Relaxed structures: P42/mnm MgF2(100) on P3121 BeF2(10-10)

5 cells of MgF2(100) on 3 of BeF2(10-10), with [010] along [1-210]; the film is strained by +1.0% and +0.6% in the plane and −0.7% along its normal. The learned potential PET-MAD placed the film on the substrate, for up to three pairs of terminations. DFT then relaxed up to 6 Å on each side of the interface, with the rest of the substrate held and the rest of the film rigid, and the same atoms of each slab alone.

The interface (45 Be, 170 F and 40 Mg atoms), relaxed in r2SCAN+rVV10:
255
Lattice="4.6128 0 0 0 15.2799 0 0 0 51.2" pbc="T T F"
F 1.142 1.489 6.771
F 1.142 6.582 6.771
F 1.142 11.675 6.771
F 2.245 4.191 6.923
F 2.245 9.285 6.923
F 2.245 14.378 6.923
Be 1.271 0.248 7.493
Be 1.271 5.341 7.493
Be 1.271 10.434 7.493
Be 3.41 3.613 7.621
Be 3.41 8.706 7.621
Be 3.41 13.799 7.621
F 4.559 4.516 7.744
F 4.559 9.609 7.744
F 4.559 14.703 7.744
F 3.411 2.386 8.458
F 3.411 7.479 8.458
F 3.411 12.572 8.458
F 1.821 0.474 8.976
F 1.821 5.567 8.976
F 1.821 10.66 8.976
Be 2.519 1.706 9.547
Be 2.519 6.799 9.547
Be 2.519 11.892 9.547
F 1.559 2.815 10.041
F 1.559 7.909 10.041
F 1.559 13.002 10.041
F 3.404 1.203 10.715
F 3.404 6.297 10.715
F 3.404 11.39 10.715
F 4.234 3.95 11.171
F 4.234 9.044 11.171
F 4.234 14.137 11.171
Be 1.049 3.393 11.38
Be 1.049 8.487 11.38
Be 1.049 13.58 11.38
Be 3.36 0.018 11.717
Be 3.36 5.111 11.717
Be 3.36 10.205 11.717
F 1.926 4.562 11.916
F 1.926 9.655 11.916
F 1.926 14.748 11.916
F 1.082 2.229 12.403
F 1.082 7.323 12.403
F 1.082 12.416 12.403
F 3.911 0.531 13.062
F 3.911 5.625 13.062
F 3.911 10.718 13.062
Be 0.197 1.698 13.549
Be 0.197 6.791 13.549
Be 0.197 11.884 13.549
F 3.911 2.864 14.036
F 3.911 7.957 14.036
F 3.911 13.051 14.036
F 1.082 1.166 14.695
F 1.082 6.26 14.695
F 1.082 11.353 14.695
F 1.926 3.927 15.182
F 1.926 9.02 15.182
F 1.926 14.114 15.182
Be 3.361 3.396 15.376
Be 3.361 8.489 15.376
Be 3.361 13.582 15.376
Be 1.055 0 15.717
Be 1.055 5.093 15.717
Be 1.055 10.187 15.717
F 4.232 4.562 15.911
F 4.232 9.655 15.911
F 4.232 14.748 15.911
F 3.389 2.229 16.398
F 3.389 7.323 16.398
F 3.389 12.416 16.398
F 1.605 0.531 17.057
F 1.605 5.625 17.057
F 1.605 10.718 17.057
Be 2.503 1.698 17.544
Be 2.503 6.791 17.544
Be 2.503 11.884 17.544
F 1.605 2.864 18.031
F 1.605 7.957 18.031
F 1.605 13.051 18.031
F 3.389 1.166 18.69
F 3.389 6.26 18.69
F 3.389 11.353 18.69
F 4.232 3.927 19.177
F 4.232 9.02 19.177
F 4.232 14.114 19.177
Be 1.055 3.396 19.371
Be 1.055 8.489 19.371
Be 1.055 13.582 19.371
Be 3.361 0 19.712
Be 3.361 5.093 19.712
Be 3.361 10.187 19.712
F 1.926 4.562 19.906
F 1.926 9.655 19.906
F 1.926 14.748 19.906
F 1.082 2.229 20.393
F 1.082 7.323 20.393
F 1.082 12.416 20.393
F 3.897 0.565 21.048
F 3.968 5.578 21.035
F 3.904 10.751 21.044
Be 0.184 6.775 21.539
Be 0.127 11.975 21.516
Be 0.168 1.733 21.555
F 3.82 7.919 21.865
F 3.903 2.929 22.032
F 3.826 13.122 21.992
F 1.854 9.185 22.601
F 1 11.54 22.697
F 1.003 1.208 22.757
F 0.906 6.34 22.848
Be 3.208 8.62 23.072
F 1.915 14.161 23.227
Be 1.029 10.195 23.422
Be 3.329 13.568 23.407
Be 3.678 3.541 23.452
F 2.725 4.756 23.469
F 4.21 9.662 23.634
Be 1.028 0.016 23.762
Be 1.356 5.289 23.918
F 4.222 14.728 23.938
F 0.417 4.084 23.96
F 2.923 7.621 24.214
F 3.149 2.372 24.309
F 3.333 12.331 24.335
F 1.808 10.389 24.715
F 1.582 0.514 25.147
F 1.433 6.011 25.364
Be 2.604 11.495 25.435
Be 2.411 1.804 25.541
Be 2.199 7.399 25.553
F 1.147 8.401 25.973
F 1.461 2.78 26.165
F 1.605 12.252 26.259
F 3.692 10.744 26.37
F 3.576 1.401 26.544
F 3.778 4.457 26.491
F 3.863 13.701 26.534
F 3.377 7.389 26.601
Mg 4.516 9.035 27.333
Mg 4.601 2.978 27.404
Mg 4.481 5.92 27.442
Mg 0.065 12.201 27.427
Mg 4.495 15.162 27.496
F 0.852 10.52 28.244
F 0.861 1.37 28.299
F 0.9 4.498 28.336
F 0.79 7.451 28.292
F 0.891 13.723 28.417
F 3.127 9.042 28.731
F 3.193 2.927 28.83
F 3.207 12.101 28.812
F 3.149 5.981 28.855
F 3.156 15.18 28.872
Mg 2.242 1.415 29.737
Mg 2.262 4.453 29.736
Mg 2.221 7.514 29.705
Mg 2.256 10.574 29.678
Mg 2.281 13.627 29.751
F 1.33 2.935 30.613
F 1.337 5.99 30.632
F 1.333 9.05 30.59
F 1.34 12.083 30.601
F 1.358 15.167 30.659
F 3.647 1.411 31.122
F 3.646 4.46 31.125
F 3.642 7.528 31.098
F 3.645 10.566 31.096
F 3.658 13.624 31.127
Mg 4.56 2.934 32.019
Mg 4.56 5.99 32.019
Mg 4.56 9.046 32.019
Mg 4.56 12.102 32.019
Mg 4.56 15.158 32.019
F 0.861 1.403 32.909
F 0.861 4.459 32.909
F 0.861 7.515 32.909
F 0.861 10.57 32.909
F 0.861 13.627 32.909
F 3.167 2.934 33.405
F 3.167 5.99 33.405
F 3.167 9.046 33.405
F 3.167 12.102 33.405
F 3.167 15.158 33.405
Mg 2.253 1.408 34.295
Mg 2.253 4.464 34.295
Mg 2.253 7.52 34.295
Mg 2.253 10.576 34.295
Mg 2.253 13.632 34.295
F 1.338 2.938 35.185
F 1.338 5.994 35.185
F 1.338 9.05 35.185
F 1.338 12.106 35.185
F 1.338 15.162 35.185
F 3.648 1.409 35.68
F 3.648 4.465 35.68
F 3.648 7.521 35.68
F 3.648 10.577 35.68
F 3.648 13.633 35.68
Mg 4.56 2.934 36.573
Mg 4.56 5.99 36.573
Mg 4.56 9.046 36.573
Mg 4.56 12.102 36.573
Mg 4.56 15.158 36.573
F 0.861 1.403 37.464
F 0.861 4.459 37.464
F 0.861 7.515 37.464
F 0.861 10.57 37.464
F 0.861 13.627 37.464
F 3.167 2.934 37.959
F 3.167 5.99 37.959
F 3.167 9.046 37.959
F 3.167 12.102 37.959
F 3.167 15.158 37.959
Mg 2.253 1.408 38.849
Mg 2.253 4.464 38.849
Mg 2.253 7.52 38.849
Mg 2.253 10.576 38.849
Mg 2.253 13.632 38.849
F 1.332 2.935 39.742
F 1.332 5.991 39.742
F 1.332 9.047 39.742
F 1.332 12.102 39.742
F 1.332 15.158 39.742
F 3.632 1.406 40.259
F 3.632 4.462 40.259
F 3.632 7.518 40.259
F 3.632 10.574 40.259
F 3.632 13.63 40.259
Mg 4.56 2.934 41.143
Mg 4.56 5.99 41.143
Mg 4.56 9.046 41.143
Mg 4.56 12.102 41.143
Mg 4.56 15.158 41.143
F 0.893 1.406 42.018
F 0.893 4.462 42.018
F 0.893 7.518 42.018
F 0.893 10.574 42.018
F 0.893 13.63 42.018
F 3.263 2.935 42.618
F 3.263 5.991 42.618
F 3.263 9.047 42.618
F 3.263 12.103 42.618
F 3.263 15.159 42.618
Mg 2.192 1.406 43.465
Mg 2.192 4.462 43.465
Mg 2.192 7.518 43.465
Mg 2.192 10.574 43.465
Mg 2.192 13.63 43.465
F 1.594 2.933 44.438
F 1.594 5.989 44.438
F 1.594 9.046 44.438
F 1.594 12.101 44.438
F 1.594 15.157 44.438

The strained slab of P42/mnm MgF2(100) alone (80 F and 40 Mg atoms), relaxed in r2SCAN+rVV10:
120
Lattice="4.6128 0 0 0 15.2799 0 0 0 32" pbc="T T F"
F 3.889 1.406 7.015
F 3.889 4.462 7.015
F 3.889 7.518 7.015
F 3.889 10.574 7.015
F 3.889 13.63 7.015
Mg 4.499 2.934 7.969
Mg 4.5 5.99 7.969
Mg 4.499 9.046 7.969
Mg 4.5 12.102 7.969
Mg 4.499 15.158 7.969
F 0.962 1.406 8.814
F 0.962 4.462 8.814
F 0.962 7.518 8.814
F 0.962 10.574 8.813
F 0.962 13.63 8.814
F 3.206 2.934 9.42
F 3.206 5.99 9.42
F 3.206 9.046 9.42
F 3.206 12.102 9.42
F 3.206 15.158 9.42
Mg 2.258 1.406 10.285
Mg 2.258 4.462 10.285
Mg 2.258 7.518 10.285
Mg 2.258 10.574 10.285
Mg 2.258 13.63 10.285
F 1.329 2.934 11.172
F 1.329 5.99 11.172
F 1.329 9.046 11.172
F 1.329 12.102 11.172
F 1.329 15.158 11.172
F 3.639 1.407 11.694
F 3.639 4.463 11.694
F 3.639 7.519 11.694
F 3.639 10.575 11.694
F 3.639 13.631 11.694
Mg 4.561 2.935 12.585
Mg 4.561 5.991 12.585
Mg 4.561 9.047 12.585
Mg 4.561 12.103 12.585
Mg 4.561 15.159 12.585
F 0.862 1.403 13.476
F 0.862 4.459 13.476
F 0.862 7.515 13.476
F 0.862 10.571 13.476
F 0.862 13.627 13.476
F 3.168 2.934 13.971
F 3.168 5.99 13.971
F 3.168 9.046 13.971
F 3.168 12.102 13.971
F 3.168 15.158 13.971
Mg 2.255 1.409 14.861
Mg 2.255 4.465 14.861
Mg 2.255 7.521 14.861
Mg 2.255 10.577 14.861
Mg 2.255 13.633 14.861
F 1.339 2.939 15.751
F 1.339 5.995 15.751
F 1.339 9.051 15.751
F 1.339 12.107 15.751
F 1.339 15.163 15.751
F 3.649 1.409 16.246
F 3.649 4.465 16.246
F 3.649 7.521 16.246
F 3.649 10.577 16.246
F 3.649 13.633 16.246
Mg 4.561 2.935 17.139
Mg 4.561 5.991 17.139
Mg 4.561 9.047 17.139
Mg 4.561 12.103 17.139
Mg 4.561 15.159 17.139
F 0.862 1.403 18.03
F 0.862 4.459 18.03
F 0.862 7.515 18.03
F 0.862 10.571 18.03
F 0.862 13.627 18.03
F 3.168 2.934 18.526
F 3.168 5.99 18.526
F 3.168 9.046 18.526
F 3.168 12.102 18.526
F 3.168 15.158 18.526
Mg 2.255 1.409 19.415
Mg 2.255 4.465 19.415
Mg 2.255 7.521 19.415
Mg 2.255 10.577 19.415
Mg 2.255 13.633 19.415
F 1.334 2.935 20.308
F 1.334 5.991 20.308
F 1.334 9.047 20.308
F 1.334 12.103 20.308
F 1.334 15.159 20.308
F 3.633 1.407 20.825
F 3.633 4.463 20.825
F 3.633 7.519 20.825
F 3.633 10.575 20.825
F 3.633 13.631 20.825
Mg 4.561 2.935 21.709
Mg 4.561 5.991 21.709
Mg 4.561 9.047 21.709
Mg 4.561 12.103 21.709
Mg 4.561 15.159 21.709
F 0.894 1.407 22.584
F 0.894 4.463 22.584
F 0.894 7.519 22.584
F 0.894 10.575 22.584
F 0.894 13.63 22.584
F 3.265 2.936 23.184
F 3.265 5.992 23.184
F 3.265 9.048 23.184
F 3.265 12.104 23.184
F 3.265 15.16 23.184
Mg 2.193 1.407 24.031
Mg 2.193 4.463 24.031
Mg 2.193 7.519 24.031
Mg 2.193 10.575 24.031
Mg 2.193 13.631 24.031
F 1.596 2.934 25.003
F 1.596 5.99 25.003
F 1.596 9.046 25.003
F 1.596 12.102 25.003
F 1.596 15.158 25.003

The interface (45 Be, 170 F and 40 Mg atoms), relaxed in r2SCAN+rVV10:
255
Lattice="4.6128 0 0 0 15.2799 0 0 0 51.84" pbc="T T F"
F 3.949 0.493 6.764
F 3.949 5.586 6.764
F 3.949 10.679 6.764
Be 4.519 1.45 7.617
Be 4.519 6.543 7.617
Be 4.519 11.636 7.617
F 3.923 2.797 7.947
F 3.923 7.89 7.947
F 3.923 12.983 7.947
F 1.081 1.13 8.534
F 1.081 6.223 8.534
F 1.081 11.317 8.534
F 1.969 3.918 9.088
F 1.969 9.011 9.088
F 1.969 14.104 9.088
Be 3.399 3.399 9.272
Be 3.399 8.493 9.272
Be 3.399 13.586 9.272
Be 1.102 5.08 9.591
Be 1.102 10.173 9.591
Be 1.102 15.266 9.591
F 4.274 4.565 9.784
F 4.274 9.658 9.784
F 4.274 14.751 9.784
F 3.427 2.254 10.325
F 3.427 7.347 10.325
F 3.427 12.441 10.325
F 1.631 0.557 10.918
F 1.631 5.651 10.918
F 1.631 10.744 10.918
Be 2.517 1.712 11.452
Be 2.517 6.806 11.452
Be 2.517 11.899 11.452
F 1.604 2.866 11.94
F 1.604 7.959 11.94
F 1.604 13.053 11.94
F 3.389 1.166 12.603
F 3.389 6.26 12.603
F 3.389 11.353 12.603
F 4.232 3.927 13.09
F 4.232 9.02 13.09
F 4.232 14.114 13.09
Be 1.055 3.396 13.284
Be 1.055 8.489 13.284
Be 1.055 13.582 13.284
Be 3.361 0 13.625
Be 3.361 5.093 13.625
Be 3.361 10.187 13.625
F 1.926 4.562 13.819
F 1.926 9.655 13.819
F 1.926 14.748 13.819
F 1.082 2.229 14.306
F 1.082 7.323 14.306
F 1.082 12.416 14.306
F 3.911 0.531 14.965
F 3.911 5.625 14.965
F 3.911 10.718 14.965
Be 0.197 1.698 15.452
Be 0.197 6.791 15.452
Be 0.197 11.884 15.452
F 3.911 2.864 15.939
F 3.911 7.957 15.939
F 3.911 13.051 15.939
F 1.082 1.166 16.598
F 1.082 6.26 16.598
F 1.082 11.353 16.598
F 1.926 3.927 17.085
F 1.926 9.02 17.085
F 1.926 14.114 17.085
Be 3.361 3.396 17.279
Be 3.361 8.489 17.279
Be 3.361 13.582 17.279
Be 1.055 0 17.62
Be 1.055 5.093 17.62
Be 1.055 10.187 17.62
F 4.232 4.562 17.814
F 4.232 9.655 17.814
F 4.232 14.748 17.814
F 3.389 2.229 18.301
F 3.389 7.323 18.301
F 3.389 12.416 18.301
F 1.605 0.531 18.96
F 1.605 5.625 18.96
F 1.605 10.718 18.96
Be 2.503 1.698 19.447
Be 2.503 6.791 19.447
Be 2.503 11.884 19.447
F 1.605 2.864 19.934
F 1.605 7.957 19.934
F 1.605 13.051 19.934
F 3.389 1.166 20.593
F 3.389 6.26 20.593
F 3.389 11.353 20.593
F 4.216 3.895 21.033
F 4.268 9.043 21.058
F 4.239 14.126 21.131
Be 1.037 3.378 21.285
Be 1.079 8.497 21.274
Be 1.069 13.597 21.286
Be 3.363 0.025 21.638
Be 3.355 5.06 21.579
Be 3.4 10.193 21.612
F 1.913 4.555 21.783
F 1.971 9.644 21.82
F 1.925 14.777 21.797
F 1.063 7.312 22.263
F 1.125 12.461 22.343
F 1.038 2.262 22.374
F 3.946 5.543 22.913
F 4.005 10.729 22.928
F 3.854 0.592 22.984
Be 0.152 6.765 23.373
Be 0.133 1.74 23.532
Be 0.242 11.909 23.481
F 3.765 7.866 23.79
F 3.885 2.932 24.028
F 3.903 13.017 23.986
F 1.004 6.363 24.573
F 0.947 1.124 24.708
F 1.762 8.992 24.688
F 1.138 11.409 24.663
Be 3.211 8.55 25.035
F 1.917 4.151 25.14
F 1.915 14.098 25.138
Be 3.323 3.495 25.364
F 4.062 9.8 25.403
Be 0.952 10.078 25.416
Be 3.311 13.4 25.36
Be 0.985 5.288 25.681
Be 0.968 15.202 25.682
F 4.153 4.744 25.89
F 4.167 14.607 25.962
F 3.261 7.761 26.341
F 3.32 12.227 26.332
F 3.363 2.377 26.396
F 1.482 9.949 26.916
F 1.425 6.106 26.963
F 1.533 0.424 27.083
F 1.309 3.59 27.546
F 1.229 12.953 27.517
Mg 2.344 8.207 27.948
Mg 2.352 11.448 27.913
Mg 2.341 2.075 28.011
Mg 2.334 5.021 28.258
Mg 2.314 14.306 28.255
F 3.302 9.771 28.723
F 3.358 0.56 28.874
F 3.247 6.663 28.87
F 3.387 3.57 28.965
F 3.344 12.82 28.977
F 0.922 8.184 29.298
F 1.034 11.215 29.462
F 1.056 1.998 29.561
F 0.996 5.195 29.616
F 1.031 14.38 29.665
Mg 0.031 9.745 30.272
Mg 0.018 0.57 30.428
Mg 0.101 3.583 30.365
Mg 0.005 6.691 30.361
Mg 0.095 12.765 30.355
F 3.697 5.148 31.23
F 3.705 8.23 31.177
F 3.73 11.237 31.22
F 3.701 14.3 31.25
F 3.723 2.099 31.263
F 1.416 9.707 31.73
F 1.399 0.57 31.833
F 1.423 3.62 31.792
F 1.409 6.707 31.764
F 1.421 12.768 31.789
Mg 2.345 2.091 32.662
Mg 2.345 5.147 32.662
Mg 2.345 8.203 32.662
Mg 2.345 11.259 32.662
Mg 2.345 14.315 32.662
F 3.259 0.56 33.553
F 3.259 3.616 33.553
F 3.259 6.672 33.553
F 3.259 9.727 33.553
F 3.259 12.784 33.553
F 0.952 2.091 34.048
F 0.952 5.147 34.048
F 0.952 8.203 34.048
F 0.952 11.259 34.048
F 0.952 14.315 34.048
Mg 0.038 0.565 34.938
Mg 0.038 3.621 34.938
Mg 0.038 6.677 34.938
Mg 0.038 9.733 34.938
Mg 0.038 12.789 34.938
F 3.736 2.095 35.828
F 3.736 5.151 35.828
F 3.736 8.207 35.828
F 3.736 11.263 35.828
F 3.736 14.319 35.828
F 1.433 0.566 36.323
F 1.433 3.622 36.323
F 1.433 6.678 36.323
F 1.433 9.734 36.323
F 1.433 12.79 36.323
Mg 2.345 2.091 37.216
Mg 2.345 5.147 37.216
Mg 2.345 8.203 37.216
Mg 2.345 11.259 37.216
Mg 2.345 14.315 37.216
F 3.259 0.56 38.107
F 3.259 3.616 38.107
F 3.259 6.672 38.107
F 3.259 9.727 38.107
F 3.259 12.784 38.107
F 0.952 2.091 38.603
F 0.952 5.147 38.603
F 0.952 8.203 38.603
F 0.952 11.259 38.603
F 0.952 14.315 38.603
Mg 0.038 0.565 39.492
Mg 0.038 3.621 39.492
Mg 0.038 6.677 39.492
Mg 0.038 9.733 39.492
Mg 0.038 12.789 39.492
F 3.73 2.092 40.386
F 3.73 5.148 40.386
F 3.73 8.204 40.386
F 3.73 11.259 40.386
F 3.73 14.316 40.386
F 1.417 0.563 40.902
F 1.417 3.619 40.902
F 1.417 6.675 40.902
F 1.417 9.731 40.902
F 1.417 12.787 40.902
Mg 2.345 2.091 41.786
Mg 2.345 5.147 41.786
Mg 2.345 8.203 41.786
Mg 2.345 11.259 41.786
Mg 2.345 14.315 41.786
F 3.291 0.563 42.661
F 3.291 3.619 42.661
F 3.291 6.675 42.661
F 3.291 9.731 42.661
F 3.291 12.787 42.661
F 1.048 2.092 43.261
F 1.048 5.148 43.261
F 1.048 8.204 43.261
F 1.048 11.26 43.261
F 1.048 14.316 43.261
Mg 4.59 0.563 44.108
Mg 4.59 3.619 44.108
Mg 4.59 6.675 44.108
Mg 4.59 9.731 44.108
Mg 4.59 12.787 44.108
F 3.992 2.091 45.081
F 3.992 5.146 45.081
F 3.992 8.203 45.081
F 3.992 11.258 45.081
F 3.992 14.314 45.081
